Relaxed structures from a DFT study of perovskite LaAlO3; (001) film at +3% biaxial strain

They can include metastable forms, forms that only their symmetry keeps from distorting, and reference structures, such as a clean host or a free molecule. Many lattices were held, and may come from another functional. Learned potentials proposed many of the starting structures, and made any amorphous part.

A crystal, started in the perovskite structure (LaAlO3), loosely relaxed in PBEsol while clamped as a (001) film:
{"group": "C2/m", "cell": {"a": 7.378, "b": 7.785, "c": 5.362, "beta": 133.45}, "sites": [["Al", "4f", 0.25, 0.25, 0.5], ["La", "4i", 0.2476, 0, 0.9955], ["O", "4g", 0, 0.2486, 0], ["O", "4h", 0, 0.2116, 0.5], ["O", "4i", 0.212, 0.5, 0.4974]]}

A crystal, started in the perovskite structure (LaAlO3), relaxed in r2SCAN+rVV10 while clamped as a (001) film:
{"group": "Imma", "cell": {"a": 5.507, "b": 7.392, "c": 5.507}, "sites": [["Al", "4b", 0, 0, 0.5], ["La", "4e", 0, 0.25, 0.9991], ["O", "4e", 0, 0.25, 0.5453], ["O", "8g", 0.25, 0.0229, 0.25]]}

A crystal, started in the perovskite structure (LaAlO3), relaxed in LDA while clamped as a (001) film:
{"group": "C2/m", "cell": {"a": 7.722, "b": 7.327, "c": 5.46, "beta": 135.0}, "sites": [["Al", "4f", 0.25, 0.25, 0.5], ["La", "4i", 0.2498, 0.5, 0.9999], ["O", "4g", 0, 0.2239, 0], ["O", "4h", 0, 0.2246, 0.5], ["O", "4i", 0.1992, 0.5, 0.4484]]}

A crystal, started in the perovskite structure (LaAlO3), loosely relaxed in PBEsol while clamped as a (001) film:
{"group": "C2/m", "cell": {"a": 7.785, "b": 7.385, "c": 5.505, "beta": 135.0}, "sites": [["Al", "4e", 0.25, 0.25, 0], ["La", "4i", 0.2496, 0, 0.4994], ["O", "4g", 0, 0.2229, 0], ["O", "4h", 0, 0.2217, 0.5], ["O", "4i", 0.196, 0.5, 0.9446]]}

A crystal, started in the perovskite structure (LaAlO3), loosely relaxed in PBEsol while clamped as a (001) film:
{"group": "Fmmm", "cell": {"a": 7.378, "b": 7.785, "c": 7.785}, "sites": [["Al", "8e", 0.25, 0.25, 0], ["La", "8i", 0, 0, 0.2523], ["O", "8f", 0.25, 0.25, 0.25], ["O", "8g", 0.2131, 0, 0], ["O", "8h", 0, 0.2114, 0.5]]}
